Relaxed crystal structures

PuHg2 (P6/mmm), relaxed in HSE06:
{"group": "P6/mmm", "cell": {"a": 5.167, "c": 3.199}, "sites": [["Pu", "1a", 0, 0, 0], ["Hg", "2d", "1/3", "2/3", 0.5]]}
